Relaxed structures: Fm-3m KF(100) on P21/m Zn3Mo2O9(001)

4 cells of KF(100) on 1 of Zn3Mo2O9(001), with [01-1] along [010]; the film is strained by +3.5% and −5.0% in the plane and +0.4% along its normal. The learned potential PET-MAD placed the film on the substrate, for up to three pairs of terminations. DFT then relaxed up to 6 Å on each side of the interface, with the rest of the substrate held and the rest of the film rigid, and the same atoms of each slab alone.

The interface (28 F, 28 K, 12 Mo, 54 O and 18 Zn atoms), relaxed in r2SCAN+rVV10:
140
Lattice="7.0909 0 0 0 7.7214 0 0 0 51.84" pbc="T T F"
O 5.316 3.381 6.526
O 1.771 4.559 6.601
Zn 3.543 3.959 6.682
Zn 7.089 3.959 6.684
O 5.312 0.161 7.652
Zn 5.316 2.074 7.956
O 0.332 2.291 7.955
O 3.212 2.291 7.957
O 3.875 5.458 8.168
O 6.758 5.463 8.162
Zn 1.77 5.648 8.204
O 1.772 7.57 8.359
Mo 5.315 6.405 8.595
Mo 1.772 1.564 8.697
O 5.317 2.199 9.923
O 1.774 5.049 10.084
O 5.317 6.798 10.305
O 1.771 1.802 10.431
Mo 5.318 2.426 11.657
Mo 1.773 5.428 11.794
O 5.318 4.16 11.951
Zn 5.318 6.088 12.125
O 0.34 6.386 12.235
O 3.205 6.386 12.235
O 3.886 1.674 12.4
O 6.75 1.674 12.4
Zn 1.773 1.994 12.36
O 1.773 3.917 12.703
O 5.318 7.024 13.835
Zn 0 0.067 13.881
Zn 3.545 0.067 13.881
O 1.773 0.83 13.927
O 5.318 3.938 15.059
Zn 5.318 5.861 15.402
O 0.341 6.18 15.362
O 3.205 6.18 15.362
O 3.886 1.468 15.528
O 6.751 1.468 15.528
Zn 1.773 1.767 15.637
O 1.773 3.695 15.811
Mo 5.318 2.427 15.968
Mo 1.773 5.428 16.105
O 5.318 5.999 17.338
O 1.773 1.165 17.495
O 5.318 2.796 17.686
O 1.773 5.683 17.842
Mo 5.318 6.253 19.076
Mo 1.773 1.534 19.213
O 5.318 0.266 19.37
Zn 5.318 2.194 19.543
O 0.34 2.492 19.653
O 3.205 2.492 19.653
O 3.886 5.502 19.818
O 6.75 5.502 19.818
Zn 1.773 5.821 19.778
O 1.773 0.023 20.121
O 5.318 3.13 21.253
Zn 0 3.894 21.299
Zn 3.545 3.894 21.299
O 1.773 4.658 21.346
O 5.318 0.044 22.478
Zn 5.318 1.967 22.818
O 0.336 2.296 22.757
O 3.209 2.294 22.754
O 3.895 5.297 22.945
O 6.742 5.296 22.944
Zn 1.773 5.602 23.033
O 1.77 7.527 23.11
Mo 5.319 6.255 23.392
Mo 1.773 1.521 23.459
O 5.318 2.147 24.761
O 1.775 5.172 24.917
O 5.321 6.578 25.124
O 1.776 1.719 25.198
Mo 5.321 2.212 26.513
Mo 1.776 5.428 26.647
O 5.323 3.92 27.002
Zn 5.322 5.888 26.973
O 3.83 1.481 27.14
O 6.812 1.479 27.137
Zn 1.775 1.861 27.125
O 0.271 6.257 27.093
O 3.282 6.256 27.092
O 1.776 3.808 27.358
F 5.322 5.863 29.026
F 1.776 1.757 29.141
K 3.584 3.834 29.332
K 7.061 3.837 29.334
K 3.574 7.693 29.396
K 7.071 7.692 29.396
F 5.324 1.95 29.644
F 1.778 5.75 29.566
K 1.776 1.903 32.006
F 0.004 3.843 32.041
F 3.55 3.841 32.04
K 5.322 5.766 32.03
K 5.323 1.91 32.122
K 1.778 5.764 32.084
F 0.001 7.69 32.071
F 3.553 7.691 32.071
F 1.781 1.903 34.704
F 5.327 1.903 34.704
K 0.009 3.834 34.704
K 3.554 3.834 34.704
F 1.781 5.764 34.704
F 5.327 5.764 34.704
K 0.009 7.694 34.704
K 3.554 7.694 34.704
K 1.781 1.903 37.352
K 5.327 1.903 37.352
F 0.009 3.834 37.352
F 3.554 3.834 37.352
K 1.781 5.764 37.352
K 5.327 5.764 37.352
F 0.009 7.694 37.352
F 3.554 7.694 37.352
F 1.781 1.903 40.001
F 5.327 1.903 40.001
K 0.009 3.834 40.001
K 3.554 3.834 40.001
F 1.781 5.764 40.001
F 5.327 5.764 40.001
K 0.009 7.694 40.001
K 3.554 7.694 40.001
K 1.791 1.91 42.652
K 5.337 1.91 42.652
F 0.012 3.837 42.664
F 3.558 3.837 42.664
K 1.791 5.771 42.652
K 5.337 5.771 42.652
F 0.012 7.698 42.664
F 3.558 7.698 42.664
F 1.781 1.901 45.278
F 5.326 1.901 45.278
K 0.009 3.832 45.303
K 3.554 3.832 45.303
F 1.781 5.761 45.278
F 5.326 5.761 45.278
K 0.009 7.693 45.303
K 3.554 7.693 45.303

The strained slab of Fm-3m KF(100) alone (28 F and 28 K atoms), relaxed in r2SCAN+rVV10:
56
Lattice="7.0909 0 0 0 7.7214 0 0 0 30.24" pbc="T T F"
F 1.785 1.9 7.189
F 5.33 1.9 7.189
K 0.012 3.831 7.17
K 3.558 3.831 7.17
F 1.785 5.761 7.189
F 5.33 5.761 7.189
K 0.012 7.692 7.17
K 3.558 7.692 7.17
K 1.785 1.901 9.823
K 5.33 1.901 9.823
F 0.012 3.832 9.815
F 3.557 3.832 9.815
K 1.785 5.762 9.823
K 5.33 5.762 9.823
F 0.012 7.692 9.815
F 3.557 7.692 9.815
F 1.785 1.901 12.471
F 5.33 1.901 12.471
K 0.012 3.831 12.471
K 3.558 3.831 12.471
F 1.785 5.762 12.471
F 5.33 5.762 12.471
K 0.012 7.692 12.471
K 3.558 7.692 12.471
K 1.785 1.901 15.12
K 5.33 1.901 15.12
F 0.012 3.831 15.12
F 3.558 3.831 15.12
K 1.785 5.762 15.12
K 5.33 5.762 15.12
F 0.012 7.692 15.12
F 3.558 7.692 15.12
F 1.785 1.901 17.769
F 5.33 1.901 17.769
K 0.012 3.831 17.769
K 3.558 3.831 17.769
F 1.785 5.762 17.769
F 5.33 5.762 17.769
K 0.012 7.692 17.769
K 3.558 7.692 17.769
K 1.795 1.908 20.42
K 5.34 1.908 20.42
F 0.016 3.835 20.432
F 3.561 3.835 20.432
K 1.795 5.768 20.42
K 5.34 5.768 20.42
F 0.016 7.695 20.432
F 3.561 7.695 20.432
F 1.785 1.898 23.046
F 5.33 1.898 23.046
F 1.785 5.759 23.046
F 5.33 5.759 23.046
K 0.012 3.83 23.07
K 3.558 3.83 23.07
K 0.012 7.691 23.07
K 3.558 7.691 23.07

The interface (28 F, 28 K, 12 Mo, 54 O and 18 Zn atoms), relaxed in r2SCAN+rVV10:
140
Lattice="7.0909 0 0 0 7.7214 0 0 0 53.76" pbc="T T F"
O 5.319 0.203 7.342
O 0.253 2.396 7.695
O 3.292 2.394 7.687
O 3.792 5.528 7.693
O 6.844 5.529 7.696
Zn 5.316 2.044 7.873
O 1.771 7.71 7.922
Zn 1.771 5.798 8.034
Mo 5.317 6.35 8.137
Mo 1.773 1.704 8.329
O 5.31 2.271 9.765
O 1.778 5.024 9.793
O 5.315 6.626 9.877
O 1.776 1.819 10.088
Mo 5.319 2.496 11.495
Mo 1.774 5.426 11.504
O 5.325 4.222 11.793
Zn 5.318 6.159 11.772
O 0.344 6.393 11.917
O 3.205 6.393 11.919
Zn 1.773 1.985 12.037
O 3.878 1.727 12.19
O 6.761 1.722 12.182
O 1.773 3.917 12.405
O 5.318 7.024 13.537
Zn 0 0.067 13.583
Zn 3.545 0.067 13.583
O 1.773 0.83 13.629
O 5.318 3.938 14.761
Zn 5.318 5.861 15.104
O 0.341 6.18 15.064
O 3.205 6.18 15.064
O 3.886 1.468 15.229
O 6.751 1.468 15.229
Zn 1.773 1.767 15.339
O 1.773 3.695 15.513
Mo 5.318 2.427 15.67
Mo 1.773 5.428 15.806
O 5.318 5.999 17.04
O 1.773 1.165 17.196
O 5.318 2.796 17.388
O 1.773 5.683 17.544
Mo 5.318 6.253 18.778
Mo 1.773 1.534 18.915
O 5.318 0.266 19.071
Zn 5.318 2.194 19.245
O 0.34 2.492 19.355
O 3.205 2.492 19.355
O 3.886 5.502 19.52
O 6.75 5.502 19.52
Zn 1.773 5.821 19.48
O 1.773 0.023 19.823
O 5.318 3.13 20.955
Zn 0 3.894 21.001
Zn 3.545 3.894 21.001
O 1.773 4.658 21.047
O 5.318 0.044 22.18
Zn 5.318 1.967 22.523
O 0.341 2.286 22.483
O 3.205 2.286 22.483
O 3.886 5.296 22.648
O 6.751 5.296 22.648
Zn 1.773 5.594 22.757
O 1.773 7.522 22.931
Mo 5.318 6.254 23.088
Mo 1.773 1.534 23.225
O 5.317 2.095 24.469
O 1.773 4.914 24.606
O 5.318 6.651 24.794
O 1.773 1.795 24.957
Mo 5.319 2.415 26.196
Mo 1.772 5.271 26.329
O 5.321 4.145 26.476
Zn 5.318 6.077 26.649
O 0.352 6.224 26.79
O 3.193 6.222 26.791
Zn 1.773 1.879 26.883
O 3.903 1.715 27.005
O 6.735 1.713 27.003
O 1.77 3.794 27.296
Zn 3.558 0.03 28.345
Zn 7.08 0.032 28.345
O 1.774 0.625 28.314
O 5.319 7.09 28.259
K 5.319 2.098 30.434
K 1.773 5.761 30.441
F 3.569 0.067 30.465
F 7.068 0.069 30.465
K 1.774 2.105 30.503
K 5.319 5.768 30.548
F 3.552 3.934 30.652
F 7.085 3.933 30.651
K 3.541 0.073 33.139
K 7.088 0.074 33.142
F 5.314 1.99 33.116
F 1.769 5.875 33.113
F 1.77 1.987 33.176
K 3.542 3.93 33.199
K 7.087 3.93 33.198
F 5.315 5.878 33.193
F 3.542 0.072 35.809
F 7.088 0.072 35.809
K 1.77 2.003 35.809
K 5.315 2.003 35.809
F 3.542 3.933 35.809
F 7.088 3.933 35.809
K 1.77 5.863 35.809
K 5.315 5.863 35.809
K 3.542 0.072 38.458
K 7.088 0.072 38.458
F 1.77 2.003 38.458
F 5.315 2.003 38.458
K 3.542 3.933 38.458
K 7.088 3.933 38.458
F 1.77 5.863 38.458
F 5.315 5.863 38.458
F 3.542 0.072 41.107
F 7.088 0.072 41.107
K 1.77 2.003 41.107
K 5.315 2.003 41.107
F 3.542 3.933 41.107
F 7.088 3.933 41.107
K 1.77 5.863 41.107
K 5.315 5.863 41.107
K 0.007 0.079 43.758
K 3.552 0.079 43.758
F 1.773 2.006 43.77
F 5.319 2.006 43.77
K 0.007 3.94 43.758
K 3.552 3.94 43.758
F 1.773 5.867 43.77
F 5.319 5.867 43.77
F 3.542 0.07 46.384
F 7.087 0.07 46.384
K 1.77 2.001 46.409
K 5.315 2.001 46.409
F 3.542 3.93 46.384
F 7.087 3.93 46.384
K 1.77 5.862 46.409
K 5.315 5.862 46.409

The interface (28 F, 28 K, 12 Mo, 54 O and 18 Zn atoms), relaxed in r2SCAN+rVV10:
140
Lattice="7.0909 0 0 0 7.7214 0 0 0 53.76" pbc="T T F"
O 5.31 1.805 6.614
O 1.774 5.267 6.553
O 5.32 4.227 8.056
Mo 5.317 2.444 8.172
Mo 1.773 5.644 8.191
O 0.24 6.542 8.597
O 3.308 6.542 8.598
Zn 5.317 5.953 8.767
O 3.802 1.856 8.994
O 6.835 1.854 8.988
O 1.773 4.128 9.128
Zn 1.772 2.271 9.232
Zn 3.556 0.105 10.299
Zn 7.076 0.112 10.297
O 5.318 7.033 10.362
O 1.774 0.823 10.491
O 5.316 3.938 11.56
Zn 5.317 5.869 11.927
O 0.345 6.164 11.867
O 3.201 6.163 11.866
O 6.748 1.477 12.047
O 3.889 1.473 12.052
Zn 1.773 1.754 12.192
O 1.773 3.695 12.325
Mo 5.318 2.427 12.482
Mo 1.773 5.428 12.619
O 5.318 5.999 13.852
O 1.773 1.165 14.009
O 5.318 2.796 14.2
O 1.773 5.683 14.356
Mo 5.318 6.253 15.59
Mo 1.773 1.534 15.727
O 5.318 0.266 15.884
Zn 5.318 2.194 16.058
O 0.34 2.492 16.167
O 3.205 2.492 16.167
O 3.886 5.502 16.332
O 6.75 5.502 16.332
Zn 1.773 5.821 16.293
O 1.773 0.023 16.636
O 5.318 3.13 17.767
Zn 0 3.894 17.814
Zn 3.545 3.894 17.814
O 1.773 4.658 17.86
O 5.318 0.044 18.992
Zn 5.318 1.967 19.335
O 0.341 2.286 19.295
O 3.205 2.286 19.295
O 3.886 5.296 19.46
O 6.751 5.296 19.46
Zn 1.773 5.594 19.57
O 1.773 7.522 19.744
Mo 5.318 6.254 19.901
Mo 1.773 1.534 20.037
O 5.318 2.105 21.271
O 1.773 4.992 21.427
O 5.318 6.623 21.619
O 1.773 1.789 21.775
Mo 5.318 2.359 23.009
Mo 1.773 5.361 23.145
O 5.318 4.102 23.293
Zn 5.318 6.042 23.423
O 0.349 6.328 23.568
O 3.197 6.328 23.567
Zn 1.773 1.917 23.714
O 3.889 1.616 23.756
O 6.747 1.616 23.756
O 1.773 3.854 24.076
O 5.318 6.957 25.134
O 1.773 0.748 25.291
Zn 0.02 7.654 25.324
Zn 3.526 7.654 25.324
O 5.318 3.539 26.267
Zn 5.318 5.412 26.276
O 0.265 5.823 26.532
O 3.281 5.823 26.531
Zn 1.773 1.76 26.949
O 3.788 1.197 27.063
O 6.848 1.198 27.063
Mo 5.318 2.138 27.373
Mo 1.773 5.285 27.391
O 1.773 3.511 27.636
O 5.318 2.747 28.942
O 1.773 6.071 28.883
F 5.32 0.77 31.242
F 1.774 0.879 31.195
K 0.046 6.614 31.248
K 3.503 6.614 31.248
K 3.579 2.767 31.261
K 7.06 2.767 31.26
F 1.774 4.621 31.347
F 5.32 4.754 31.261
K 1.776 0.846 33.875
K 5.321 0.818 33.887
F 3.564 2.757 33.882
F 7.078 2.757 33.882
K 1.776 4.681 33.92
K 5.321 4.708 33.888
F 0.018 6.63 33.877
F 3.534 6.63 33.877
F 1.778 0.834 36.533
F 5.323 0.834 36.533
K 0.005 2.764 36.533
K 3.55 2.764 36.533
F 1.778 4.694 36.533
F 5.323 4.694 36.533
K 0.005 6.625 36.533
K 3.55 6.625 36.533
K 1.778 0.834 39.182
K 5.323 0.834 39.182
F 0.005 2.764 39.182
F 3.55 2.764 39.182
K 1.778 4.694 39.182
K 5.323 4.694 39.182
F 0.005 6.625 39.182
F 3.55 6.625 39.182
F 1.778 0.834 41.831
F 5.323 0.834 41.831
K 0.005 2.764 41.831
K 3.55 2.764 41.831
F 1.778 4.694 41.831
F 5.323 4.694 41.831
K 0.005 6.625 41.831
K 3.55 6.625 41.831
K 1.788 0.84 44.482
K 5.333 0.84 44.482
F 0.009 2.767 44.494
F 3.554 2.767 44.494
K 1.788 4.701 44.482
K 5.333 4.701 44.482
F 0.009 6.628 44.494
F 3.554 6.628 44.494
F 1.777 0.831 47.108
F 5.323 0.831 47.108
K 0.005 2.763 47.132
K 3.551 2.763 47.132
F 1.777 4.691 47.108
F 5.323 4.691 47.108
K 0.005 6.623 47.132
K 3.551 6.623 47.132
